Relaxed structures from a DFT study of an adlayer of RuCp on Ru(10-11)

They can include metastable forms and reference structures, such as a clean host or a free molecule. Learned potentials proposed many of the starting structures, and made any amorphous part.

A slab (C5H5Ru97), relaxed in rev-vdW-DF2 with the first 48 atoms held:
107
Lattice="12.7002 0 0 -2.2867 12.4927 0 0 0 27.5" pbc="T T F"
Ru -0.196 1.928 6
Ru 6.154 1.928 6
Ru 1.54 4.01 6
Ru 7.89 4.01 6
Ru 3.275 6.092 6
Ru 9.625 6.092 6
Ru -1.339 8.174 6
Ru 5.011 8.174 6
Ru 0.396 10.256 6
Ru 6.746 10.256 6
Ru 2.132 12.338 6
Ru 8.482 12.338 6
Ru 2.401 1.528 6.343
Ru 8.751 1.528 6.343
Ru 4.136 3.61 6.343
Ru 10.486 3.61 6.343
Ru -0.478 5.692 6.343
Ru 5.872 5.692 6.343
Ru 1.257 7.774 6.343
Ru 7.607 7.774 6.343
Ru 2.993 9.856 6.343
Ru 9.343 9.856 6.343
Ru -1.622 11.938 6.343
Ru 4.728 11.938 6.343
Ru 4.419 1.61 8.058
Ru 10.769 1.61 8.058
Ru -0.196 3.692 8.058
Ru 6.154 3.692 8.058
Ru 1.54 5.774 8.058
Ru 7.89 5.774 8.058
Ru 3.275 7.856 8.058
Ru 9.625 7.856 8.058
Ru -1.339 9.939 8.058
Ru 5.011 9.939 8.058
Ru 0.396 12.021 8.058
Ru 6.746 12.021 8.058
Ru 0.665 1.21 8.401
Ru 7.015 1.21 8.401
Ru 2.401 3.292 8.401
Ru 8.751 3.292 8.401
Ru 4.136 5.374 8.401
Ru 10.486 5.374 8.401
Ru -0.478 7.456 8.401
Ru 5.872 7.456 8.401
Ru 1.257 9.539 8.401
Ru 7.607 9.539 8.401
Ru 2.993 11.621 8.401
Ru 9.343 11.621 8.401
Ru 4.413 3.365 10.123
Ru 1.537 7.546 10.146
Ru 7.897 7.546 10.124
Ru 3.268 9.621 10.148
Ru 2.675 1.296 10.153
Ru 9.03 1.298 10.155
Ru 10.762 3.377 10.155
Ru -0.204 5.465 10.152
Ru 6.149 5.462 10.167
Ru 9.621 9.629 10.153
Ru -1.344 11.706 10.152
Ru 5.001 11.709 10.151
Ru 5.272 0.896 10.479
Ru 11.626 0.896 10.481
Ru 0.659 2.983 10.482
Ru 7.005 2.986 10.477
Ru 2.403 5.066 10.483
Ru 8.737 5.064 10.477
Ru 4.13 7.143 10.503
Ru 10.481 7.146 10.479
Ru -0.481 9.222 10.486
Ru 5.863 9.217 10.482
Ru 1.255 11.305 10.486
Ru 7.599 11.307 10.481
Ru 0.969 0.957 12.144
Ru 7.315 0.966 12.143
Ru 2.702 3.043 12.142
Ru 9.056 3.037 12.144
Ru 10.781 5.123 12.143
Ru -0.19 7.204 12.143
Ru 1.567 9.28 12.145
Ru 7.907 9.287 12.143
Ru 3.293 11.383 12.142
Ru 9.646 11.367 12.144
Ru 4.449 5.122 12.2
Ru 6.172 7.201 12.197
Ru 3.537 0.587 12.429
Ru 9.893 0.584 12.429
Ru 5.261 2.667 12.415
Ru 11.619 2.657 12.429
Ru 0.644 4.74 12.422
Ru 7.034 4.725 12.434
Ru 8.737 6.836 12.415
Ru 10.473 8.908 12.429
Ru -0.481 10.987 12.427
Ru 5.867 11.006 12.422
Ru 2.343 6.755 12.483
Ru 4.193 8.974 12.478
Ru 4.289 6.992 13.991
H 5.67 4.949 15.717
H 6.691 7.454 15.747
C 5.101 5.87 15.81
C 5.64 7.191 15.832
H 2.978 5.138 15.925
C 3.677 5.97 15.918
C 4.554 8.112 15.948
C 3.339 7.358 16.005
H 4.636 9.195 15.987
H 2.336 7.766 16.093

A slab (C5H5Ru97), relaxed in rev-vdW-DF2 with the first 48 atoms held:
107
Lattice="12.7002 0 0 -2.2867 12.4927 0 0 0 27.5" pbc="T T F"
Ru -0.196 1.928 6
Ru 6.154 1.928 6
Ru 1.54 4.01 6
Ru 7.89 4.01 6
Ru 3.275 6.092 6
Ru 9.625 6.092 6
Ru -1.339 8.174 6
Ru 5.011 8.174 6
Ru 0.396 10.256 6
Ru 6.746 10.256 6
Ru 2.132 12.338 6
Ru 8.482 12.338 6
Ru 2.401 1.528 6.343
Ru 8.751 1.528 6.343
Ru 4.136 3.61 6.343
Ru 10.486 3.61 6.343
Ru -0.478 5.692 6.343
Ru 5.872 5.692 6.343
Ru 1.257 7.774 6.343
Ru 7.607 7.774 6.343
Ru 2.993 9.856 6.343
Ru 9.343 9.856 6.343
Ru -1.622 11.938 6.343
Ru 4.728 11.938 6.343
Ru 4.419 1.61 8.058
Ru 10.769 1.61 8.058
Ru -0.196 3.692 8.058
Ru 6.154 3.692 8.058
Ru 1.54 5.774 8.058
Ru 7.89 5.774 8.058
Ru 3.275 7.856 8.058
Ru 9.625 7.856 8.058
Ru -1.339 9.939 8.058
Ru 5.011 9.939 8.058
Ru 0.396 12.021 8.058
Ru 6.746 12.021 8.058
Ru 0.665 1.21 8.401
Ru 7.015 1.21 8.401
Ru 2.401 3.292 8.401
Ru 8.751 3.292 8.401
Ru 4.136 5.374 8.401
Ru 10.486 5.374 8.401
Ru -0.478 7.456 8.401
Ru 5.872 7.456 8.401
Ru 1.257 9.539 8.401
Ru 7.607 9.539 8.401
Ru 2.993 11.621 8.401
Ru 9.343 11.621 8.401
Ru 9.026 1.293 10.148
Ru 7.884 7.53 10.123
Ru -1.332 11.71 10.124
Ru 5.008 11.71 10.146
Ru 2.679 1.3 10.153
Ru 4.414 3.378 10.152
Ru 10.759 3.381 10.151
Ru -0.199 5.463 10.155
Ru 6.146 5.46 10.153
Ru 1.533 7.541 10.155
Ru 3.268 9.63 10.152
Ru 9.62 9.626 10.167
Ru 5.277 0.894 10.486
Ru 11.621 0.888 10.482
Ru 0.657 2.978 10.481
Ru 7.013 2.977 10.486
Ru 2.397 5.06 10.481
Ru 8.743 5.06 10.479
Ru 4.131 7.147 10.482
Ru 10.476 7.15 10.477
Ru -0.492 9.228 10.477
Ru 5.874 9.231 10.483
Ru 1.252 11.31 10.479
Ru 7.601 11.307 10.503
Ru 0.965 0.958 12.143
Ru 7.325 0.952 12.145
Ru 2.704 3.039 12.144
Ru 9.051 3.055 12.142
Ru 4.44 5.122 12.144
Ru 10.786 5.13 12.143
Ru -0.173 7.202 12.144
Ru 6.174 7.207 12.143
Ru 1.552 9.287 12.143
Ru 3.281 11.368 12.143
Ru 7.92 9.287 12.2
Ru 9.643 11.365 12.197
Ru 3.531 0.58 12.429
Ru 5.277 2.658 12.427
Ru 11.625 2.678 12.422
Ru 0.663 4.749 12.429
Ru 7.008 4.751 12.429
Ru 2.39 6.821 12.429
Ru 8.733 6.832 12.415
Ru 4.115 8.905 12.422
Ru 10.506 8.889 12.433
Ru -0.493 11.001 12.415
Ru 9.951 0.646 12.478
Ru 5.814 10.919 12.483
Ru 7.758 11.158 13.991
H 9.09 9.083 15.72
H 10.174 11.561 15.744
C 8.544 10.019 15.811
C 9.117 11.326 15.831
H 6.404 9.34 15.93
C 7.124 10.154 15.92
C 8.054 12.274 15.946
H 10.45 0.862 15.983
C 6.82 11.55 16.005
H 5.828 11.984 16.093

A slab (C10H10Ru98), relaxed in rev-vdW-DF2 with the first 48 atoms held:
118
Lattice="12.7002 0 0 -2.2867 12.4927 0 0 0 27.5" pbc="T T F"
Ru -0.196 1.928 6
Ru 6.154 1.928 6
Ru 1.54 4.01 6
Ru 7.89 4.01 6
Ru 3.275 6.092 6
Ru 9.625 6.092 6
Ru -1.339 8.174 6
Ru 5.011 8.174 6
Ru 0.396 10.256 6
Ru 6.746 10.256 6
Ru 2.132 12.338 6
Ru 8.482 12.338 6
Ru 2.401 1.528 6.343
Ru 8.751 1.528 6.343
Ru 4.136 3.61 6.343
Ru 10.486 3.61 6.343
Ru -0.478 5.692 6.343
Ru 5.872 5.692 6.343
Ru 1.257 7.774 6.343
Ru 7.607 7.774 6.343
Ru 2.993 9.856 6.343
Ru 9.343 9.856 6.343
Ru -1.622 11.938 6.343
Ru 4.728 11.938 6.343
Ru 4.419 1.61 8.058
Ru 10.769 1.61 8.058
Ru -0.196 3.692 8.058
Ru 6.154 3.692 8.058
Ru 1.54 5.774 8.058
Ru 7.89 5.774 8.058
Ru 3.275 7.856 8.058
Ru 9.625 7.856 8.058
Ru -1.339 9.939 8.058
Ru 5.011 9.939 8.058
Ru 0.396 12.021 8.058
Ru 6.746 12.021 8.058
Ru 0.665 1.21 8.401
Ru 7.015 1.21 8.401
Ru 2.401 3.292 8.401
Ru 8.751 3.292 8.401
Ru 4.136 5.374 8.401
Ru 10.486 5.374 8.401
Ru -0.478 7.456 8.401
Ru 5.872 7.456 8.401
Ru 1.257 9.539 8.401
Ru 7.607 9.539 8.401
Ru 2.993 11.621 8.401
Ru 9.343 11.621 8.401
Ru 9.026 1.281 10.121
Ru 4.412 3.383 10.15
Ru -0.186 5.465 10.127
Ru 6.152 5.46 10.15
Ru 7.882 7.527 10.12
Ru 3.269 9.629 10.15
Ru -1.331 11.711 10.128
Ru 5.008 11.707 10.149
Ru 2.679 1.298 10.153
Ru 10.759 3.38 10.163
Ru 1.535 7.544 10.153
Ru 9.615 9.626 10.163
Ru 5.28 0.898 10.484
Ru 11.618 0.895 10.479
Ru 0.651 2.98 10.476
Ru 7.024 2.977 10.486
Ru 2.398 5.063 10.477
Ru 8.745 5.063 10.497
Ru 4.136 7.144 10.484
Ru 10.475 7.141 10.479
Ru -0.492 9.227 10.476
Ru 5.88 9.224 10.485
Ru 1.254 11.309 10.477
Ru 7.601 11.31 10.497
Ru 7.328 0.947 12.144
Ru 0.968 0.955 12.142
Ru 2.697 3.039 12.143
Ru 4.426 5.122 12.141
Ru -0.176 7.201 12.141
Ru 6.184 7.194 12.145
Ru 1.553 9.286 12.143
Ru 3.282 11.369 12.141
Ru 9.052 3.065 12.188
Ru 10.788 5.115 12.194
Ru 7.91 9.311 12.188
Ru 9.642 11.363 12.194
Ru 3.528 0.574 12.431
Ru 5.264 2.654 12.421
Ru 11.647 2.653 12.426
Ru 0.656 4.756 12.418
Ru 2.385 6.821 12.431
Ru 4.12 8.9 12.421
Ru 10.504 8.899 12.426
Ru -0.488 11.003 12.418
Ru 9.944 0.651 12.474
Ru 6.957 4.67 12.48
Ru 8.8 6.896 12.475
Ru 5.812 10.913 12.482
Ru 8.915 4.961 14
Ru 7.756 11.198 14
H 9.259 2.445 15.613
H 8.523 8.777 15.613
H 11.299 4.224 15.679
H 10.213 10.887 15.713
C 9.166 3.517 15.77
C 10.243 4.455 15.794
C 8.24 9.815 15.768
C 9.131 10.929 15.814
H 6.944 3.81 15.937
C 7.943 4.239 15.922
H 5.997 9.707 15.902
C 6.904 10.306 15.905
C 9.688 5.762 15.97
H 10.256 6.688 16.032
C 6.971 11.73 16.043
C 8.35 12.114 15.985
H 11.028 0.633 16.062
C 8.265 5.629 16.05
H 7.549 6.435 16.187
H 6.121 12.395 16.169

A slab (C10H10Ru98), relaxed in rev-vdW-DF2 with the first 48 atoms held:
118
Lattice="12.7002 0 0 -2.2867 12.4927 0 0 0 27.5" pbc="T T F"
Ru -0.196 1.928 6
Ru 6.154 1.928 6
Ru 1.54 4.01 6
Ru 7.89 4.01 6
Ru 3.275 6.092 6
Ru 9.625 6.092 6
Ru -1.339 8.174 6
Ru 5.011 8.174 6
Ru 0.396 10.256 6
Ru 6.746 10.256 6
Ru 2.132 12.338 6
Ru 8.482 12.338 6
Ru 2.401 1.528 6.343
Ru 8.751 1.528 6.343
Ru 4.136 3.61 6.343
Ru 10.486 3.61 6.343
Ru -0.478 5.692 6.343
Ru 5.872 5.692 6.343
Ru 1.257 7.774 6.343
Ru 7.607 7.774 6.343
Ru 2.993 9.856 6.343
Ru 9.343 9.856 6.343
Ru -1.622 11.938 6.343
Ru 4.728 11.938 6.343
Ru 4.419 1.61 8.058
Ru 10.769 1.61 8.058
Ru -0.196 3.692 8.058
Ru 6.154 3.692 8.058
Ru 1.54 5.774 8.058
Ru 7.89 5.774 8.058
Ru 3.275 7.856 8.058
Ru 9.625 7.856 8.058
Ru -1.339 9.939 8.058
Ru 5.011 9.939 8.058
Ru 0.396 12.021 8.058
Ru 6.746 12.021 8.058
Ru 0.665 1.21 8.401
Ru 7.015 1.21 8.401
Ru 2.401 3.292 8.401
Ru 8.751 3.292 8.401
Ru 4.136 5.374 8.401
Ru 10.486 5.374 8.401
Ru -0.478 7.456 8.401
Ru 5.872 7.456 8.401
Ru 1.257 9.539 8.401
Ru 7.607 9.539 8.401
Ru 2.993 11.621 8.401
Ru 9.343 11.621 8.401
Ru 9.025 1.298 10.145
Ru 4.429 3.381 10.119
Ru 10.761 3.382 10.146
Ru -0.199 5.458 10.148
Ru 7.885 7.528 10.121
Ru -1.332 11.697 10.095
Ru 5.008 11.707 10.147
Ru 2.678 1.298 10.164
Ru 6.149 5.462 10.15
Ru 1.529 7.542 10.152
Ru 3.269 9.63 10.151
Ru 9.618 9.625 10.165
Ru 5.269 0.896 10.481
Ru 11.63 0.892 10.493
Ru 0.657 2.976 10.503
Ru 7.017 2.977 10.482
Ru 2.394 5.051 10.479
Ru 8.748 5.055 10.482
Ru 4.129 7.145 10.479
Ru 10.48 7.148 10.481
Ru -0.493 9.227 10.474
Ru 5.876 9.228 10.48
Ru 1.248 11.316 10.474
Ru 7.605 11.311 10.503
Ru 7.318 0.953 12.142
Ru 9.042 3.05 12.14
Ru 4.438 5.121 12.139
Ru 10.794 5.123 12.142
Ru -0.173 7.215 12.14
Ru 6.175 7.205 12.141
Ru 1.549 9.295 12.141
Ru 3.284 11.364 12.14
Ru 0.969 0.964 12.207
Ru 2.712 3.035 12.19
Ru 7.92 9.283 12.192
Ru 9.638 11.362 12.207
Ru 3.555 0.559 12.435
Ru 5.272 2.669 12.412
Ru 7.002 4.751 12.429
Ru 2.392 6.835 12.424
Ru 8.738 6.826 12.413
Ru 4.119 8.908 12.422
Ru 10.505 8.894 12.434
Ru -0.505 11.008 12.405
Ru 9.927 0.628 12.49
Ru 11.587 2.619 12.49
Ru 0.725 4.809 12.473
Ru 5.809 10.909 12.471
Ru 0.867 2.832 13.993
Ru 7.758 11.153 13.995
H 8.506 8.731 15.638
H 2.995 1.519 15.673
H 2.941 4.224 15.656
C 2.111 2.141 15.787
C 2.083 3.57 15.783
H 5.934 9.555 15.757
C 8.17 9.756 15.775
C 6.811 10.192 15.829
C 0.726 3.986 15.947
C 9.01 10.903 15.895
H 10.096 10.894 15.866
H 0.465 0.632 15.974
C 0.771 1.673 15.951
C -0.087 2.814 16.048
H 0.372 5.013 15.978
C 6.809 11.614 15.991
C 8.169 12.054 16.028
H 10.786 0.59 16.14
H 5.93 12.249 16.063
H 11.533 2.805 16.173

A slab (C10H10Ru98), relaxed in rev-vdW-DF2 with the first 48 atoms held:
118
Lattice="12.7002 0 0 -2.2867 12.4927 0 0 0 27.5" pbc="T T F"
Ru -0.196 1.928 6
Ru 6.154 1.928 6
Ru 1.54 4.01 6
Ru 7.89 4.01 6
Ru 3.275 6.092 6
Ru 9.625 6.092 6
Ru -1.339 8.174 6
Ru 5.011 8.174 6
Ru 0.396 10.256 6
Ru 6.746 10.256 6
Ru 2.132 12.338 6
Ru 8.482 12.338 6
Ru 2.401 1.528 6.343
Ru 8.751 1.528 6.343
Ru 4.136 3.61 6.343
Ru 10.486 3.61 6.343
Ru -0.478 5.692 6.343
Ru 5.872 5.692 6.343
Ru 1.257 7.774 6.343
Ru 7.607 7.774 6.343
Ru 2.993 9.856 6.343
Ru 9.343 9.856 6.343
Ru -1.622 11.938 6.343
Ru 4.728 11.938 6.343
Ru 4.419 1.61 8.058
Ru 10.769 1.61 8.058
Ru -0.196 3.692 8.058
Ru 6.154 3.692 8.058
Ru 1.54 5.774 8.058
Ru 7.89 5.774 8.058
Ru 3.275 7.856 8.058
Ru 9.625 7.856 8.058
Ru -1.339 9.939 8.058
Ru 5.011 9.939 8.058
Ru 0.396 12.021 8.058
Ru 6.746 12.021 8.058
Ru 0.665 1.21 8.401
Ru 7.015 1.21 8.401
Ru 2.401 3.292 8.401
Ru 8.751 3.292 8.401
Ru 4.136 5.374 8.401
Ru 10.486 5.374 8.401
Ru -0.478 7.456 8.401
Ru 5.872 7.456 8.401
Ru 1.257 9.539 8.401
Ru 7.607 9.539 8.401
Ru 2.993 11.621 8.401
Ru 9.343 11.621 8.401
Ru 4.412 3.364 10.127
Ru 10.762 3.364 10.127
Ru 1.549 7.548 10.12
Ru 7.9 7.548 10.121
Ru 3.271 9.623 10.15
Ru 9.621 9.623 10.149
Ru -1.349 11.708 10.15
Ru 5.002 11.708 10.15
Ru 2.677 1.296 10.153
Ru 9.027 1.296 10.153
Ru -0.203 5.465 10.163
Ru 6.147 5.465 10.164
Ru 5.273 0.894 10.477
Ru 11.623 0.894 10.477
Ru 0.657 2.987 10.476
Ru 7.007 2.987 10.476
Ru 2.396 5.068 10.479
Ru 8.746 5.067 10.478
Ru 4.129 7.143 10.497
Ru 10.479 7.144 10.497
Ru -0.48 9.212 10.486
Ru 5.87 9.212 10.485
Ru 1.252 11.302 10.484
Ru 7.602 11.302 10.484
Ru 0.967 0.964 12.143
Ru 7.317 0.964 12.143
Ru 2.706 3.041 12.142
Ru 9.056 3.04 12.141
Ru 1.571 9.278 12.145
Ru 7.922 9.278 12.144
Ru 3.292 11.382 12.141
Ru 9.643 11.381 12.142
Ru 4.446 5.125 12.195
Ru 10.793 5.126 12.193
Ru -0.2 7.199 12.189
Ru 6.149 7.202 12.189
Ru 3.541 0.591 12.431
Ru 9.891 0.591 12.431
Ru 5.26 2.662 12.418
Ru 11.611 2.663 12.418
Ru 0.671 4.722 12.426
Ru 7.022 4.723 12.426
Ru -0.478 11.001 12.421
Ru 5.872 11.002 12.42
Ru 2.335 6.759 12.474
Ru 8.684 6.758 12.472
Ru 4.195 8.975 12.48
Ru 10.545 8.973 12.484
Ru 4.259 7.001 13.999
Ru 10.616 7.008 14
H 0.413 6.649 15.636
H 6.778 7.068 15.639
H 11.321 4.628 15.705
H 5.343 4.774 15.704
C 11.095 5.686 15.811
C 4.947 5.781 15.808
C -0.659 6.753 15.779
C 5.704 6.99 15.784
C -1.371 7.985 15.918
C 4.798 8.086 15.92
H -0.934 8.98 15.926
H 5.066 9.139 15.931
H 2.742 5.42 16.024
H 8.863 5.693 16.033
C 3.567 6.125 15.966
C 9.793 6.253 15.97
C 3.475 7.552 16.037
C 9.936 7.676 16.038
H 2.565 8.134 16.159
H 9.134 8.399 16.16

A slab (C10H10Ru98), relaxed in rev-vdW-DF2 with the first 48 atoms held:
118
Lattice="12.7002 0 0 -2.2867 12.4927 0 0 0 27.5" pbc="T T F"
Ru -0.196 1.928 6
Ru 6.154 1.928 6
Ru 1.54 4.01 6
Ru 7.89 4.01 6
Ru 3.275 6.092 6
Ru 9.625 6.092 6
Ru -1.339 8.174 6
Ru 5.011 8.174 6
Ru 0.396 10.256 6
Ru 6.746 10.256 6
Ru 2.132 12.338 6
Ru 8.482 12.338 6
Ru 2.401 1.528 6.343
Ru 8.751 1.528 6.343
Ru 4.136 3.61 6.343
Ru 10.486 3.61 6.343
Ru -0.478 5.692 6.343
Ru 5.872 5.692 6.343
Ru 1.257 7.774 6.343
Ru 7.607 7.774 6.343
Ru 2.993 9.856 6.343
Ru 9.343 9.856 6.343
Ru -1.622 11.938 6.343
Ru 4.728 11.938 6.343
Ru 4.419 1.61 8.058
Ru 10.769 1.61 8.058
Ru -0.196 3.692 8.058
Ru 6.154 3.692 8.058
Ru 1.54 5.774 8.058
Ru 7.89 5.774 8.058
Ru 3.275 7.856 8.058
Ru 9.625 7.856 8.058
Ru -1.339 9.939 8.058
Ru 5.011 9.939 8.058
Ru 0.396 12.021 8.058
Ru 6.746 12.021 8.058
Ru 0.665 1.21 8.401
Ru 7.015 1.21 8.401
Ru 2.401 3.292 8.401
Ru 8.751 3.292 8.401
Ru 4.136 5.374 8.401
Ru 10.486 5.374 8.401
Ru -0.478 7.456 8.401
Ru 5.872 7.456 8.401
Ru 1.257 9.539 8.401
Ru 7.607 9.539 8.401
Ru 2.993 11.621 8.401
Ru 9.343 11.621 8.401
Ru 2.678 1.295 10.149
Ru 9.029 1.295 10.149
Ru 4.409 3.379 10.15
Ru 10.759 3.38 10.15
Ru 1.533 7.528 10.127
Ru 7.884 7.528 10.127
Ru -1.329 11.712 10.12
Ru 5.021 11.712 10.12
Ru -0.202 5.46 10.153
Ru 6.148 5.46 10.153
Ru 3.268 9.629 10.163
Ru 9.618 9.629 10.163
Ru 5.278 0.883 10.486
Ru 11.628 0.884 10.485
Ru 0.66 2.973 10.484
Ru 7.01 2.973 10.484
Ru 2.394 5.059 10.477
Ru 8.744 5.059 10.477
Ru 4.128 7.151 10.476
Ru 10.478 7.151 10.476
Ru -0.483 9.232 10.479
Ru 5.868 9.232 10.479
Ru 1.25 11.307 10.497
Ru 7.6 11.307 10.497
Ru 0.979 0.95 12.144
Ru 7.329 0.95 12.144
Ru 2.7 3.053 12.141
Ru 9.05 3.053 12.141
Ru 4.438 5.128 12.143
Ru 10.789 5.128 12.143
Ru -0.173 7.205 12.142
Ru 6.177 7.205 12.141
Ru 1.566 9.29 12.195
Ru 7.916 9.289 12.194
Ru 3.271 11.364 12.189
Ru 9.62 11.365 12.189
Ru 5.28 2.673 12.42
Ru 11.63 2.673 12.421
Ru 0.662 4.755 12.431
Ru 7.013 4.755 12.431
Ru 2.382 6.827 12.418
Ru 8.732 6.827 12.418
Ru 4.143 8.887 12.426
Ru 10.493 8.887 12.426
Ru 3.603 0.645 12.482
Ru 9.953 0.646 12.481
Ru -0.544 10.924 12.473
Ru 5.807 10.923 12.474
Ru 1.383 11.171 14
Ru 7.731 11.167 14
H 3.902 10.968 15.632
H 10.257 11.205 15.633
H 2.235 8.842 15.705
H 8.803 8.924 15.695
C 1.945 9.884 15.81
C 8.415 9.934 15.803
C 2.825 11.007 15.779
C 9.182 11.137 15.78
H 4.704 0.72 15.924
H 10.848 0.799 15.936
C 2.041 12.193 15.916
C 8.285 12.24 15.922
H 6.207 9.591 16.024
H -0.285 9.759 16.035
C 7.038 10.289 15.967
C 0.61 10.372 15.971
C 6.958 11.716 16.042
C 0.669 11.802 16.039
H 6.054 12.306 16.17
H -0.174 12.477 16.163

A slab (C15H15Ru99), relaxed in rev-vdW-DF2 with the first 48 atoms held:
129
Lattice="12.7002 0 0 -2.2867 12.4927 0 0 0 27.5" pbc="T T F"
Ru -0.196 1.928 6
Ru 6.154 1.928 6
Ru 1.54 4.01 6
Ru 7.89 4.01 6
Ru 3.275 6.092 6
Ru 9.625 6.092 6
Ru -1.339 8.174 6
Ru 5.011 8.174 6
Ru 0.396 10.256 6
Ru 6.746 10.256 6
Ru 2.132 12.338 6
Ru 8.482 12.338 6
Ru 2.401 1.528 6.343
Ru 8.751 1.528 6.343
Ru 4.136 3.61 6.343
Ru 10.486 3.61 6.343
Ru -0.478 5.692 6.343
Ru 5.872 5.692 6.343
Ru 1.257 7.774 6.343
Ru 7.607 7.774 6.343
Ru 2.993 9.856 6.343
Ru 9.343 9.856 6.343
Ru -1.622 11.938 6.343
Ru 4.728 11.938 6.343
Ru 4.419 1.61 8.058
Ru 10.769 1.61 8.058
Ru -0.196 3.692 8.058
Ru 6.154 3.692 8.058
Ru 1.54 5.774 8.058
Ru 7.89 5.774 8.058
Ru 3.275 7.856 8.058
Ru 9.625 7.856 8.058
Ru -1.339 9.939 8.058
Ru 5.011 9.939 8.058
Ru 0.396 12.021 8.058
Ru 6.746 12.021 8.058
Ru 0.665 1.21 8.401
Ru 7.015 1.21 8.401
Ru 2.401 3.292 8.401
Ru 8.751 3.292 8.401
Ru 4.136 5.374 8.401
Ru 10.486 5.374 8.401
Ru -0.478 7.456 8.401
Ru 5.872 7.456 8.401
Ru 1.257 9.539 8.401
Ru 7.607 9.539 8.401
Ru 2.993 11.621 8.401
Ru 9.343 11.621 8.401
Ru 2.678 1.293 10.15
Ru 9.028 1.28 10.119
Ru 4.407 3.384 10.149
Ru -0.188 5.462 10.122
Ru 1.536 7.529 10.122
Ru 7.881 7.526 10.122
Ru -1.328 11.713 10.122
Ru 5.022 11.71 10.119
Ru 10.759 3.379 10.162
Ru 6.153 5.461 10.15
Ru 3.268 9.63 10.163
Ru 9.614 9.63 10.16
Ru 5.279 0.887 10.485
Ru 11.624 0.89 10.481
Ru 0.653 2.977 10.479
Ru 7.019 2.976 10.485
Ru 2.395 5.061 10.472
Ru 8.746 5.062 10.495
Ru 4.132 7.149 10.479
Ru 10.475 7.142 10.479
Ru -0.484 9.231 10.479
Ru 5.873 9.226 10.481
Ru 1.251 11.306 10.496
Ru 7.601 11.309 10.49
Ru 0.981 0.948 12.141
Ru 7.331 0.946 12.142
Ru 2.693 3.053 12.14
Ru 4.424 5.129 12.14
Ru -0.176 7.204 12.138
Ru 6.187 7.192 12.141
Ru 9.048 3.062 12.186
Ru 10.79 5.115 12.196
Ru 1.566 9.287 12.195
Ru 7.907 9.31 12.184
Ru 3.272 11.368 12.188
Ru 9.62 11.367 12.185
Ru 11.652 2.646 12.424
Ru 5.266 2.668 12.416
Ru 0.654 4.763 12.419
Ru 2.375 6.827 12.419
Ru 4.15 8.883 12.425
Ru 10.492 8.898 12.419
Ru 3.595 0.637 12.483
Ru 9.943 0.649 12.475
Ru 6.962 4.676 12.481
Ru 8.791 6.885 12.48
Ru -0.537 10.932 12.477
Ru 5.806 10.923 12.474
Ru 8.928 4.942 14.002
Ru 1.398 11.151 14.001
Ru 7.736 11.194 14.006
H 9.245 2.414 15.6
H 8.501 8.758 15.591
H 10.251 10.815 15.604
H 3.915 11.24 15.643
H 11.291 4.182 15.693
H 2.504 8.932 15.699
C 9.157 3.485 15.765
C 10.236 4.419 15.803
C 8.253 9.804 15.757
C 2.097 9.934 15.808
C 9.178 10.89 15.764
C 2.842 11.152 15.788
H 4.466 0.801 15.937
H 6.935 3.784 15.912
C 7.936 4.21 15.912
C 6.94 10.335 15.948
C 1.924 12.237 15.927
H 11.151 0.608 16.012
C 9.684 5.727 15.983
H -0.106 9.551 16.019
H 6.021 9.757 15.99
C 0.713 10.263 15.967
C 0.606 11.689 16.041
C 8.442 12.1 15.96
C 8.259 5.598 16.052
H 10.252 6.651 16.052
C 7.056 11.758 16.077
H 7.544 6.405 16.188
H -0.311 12.261 16.163
H 6.237 12.453 16.245
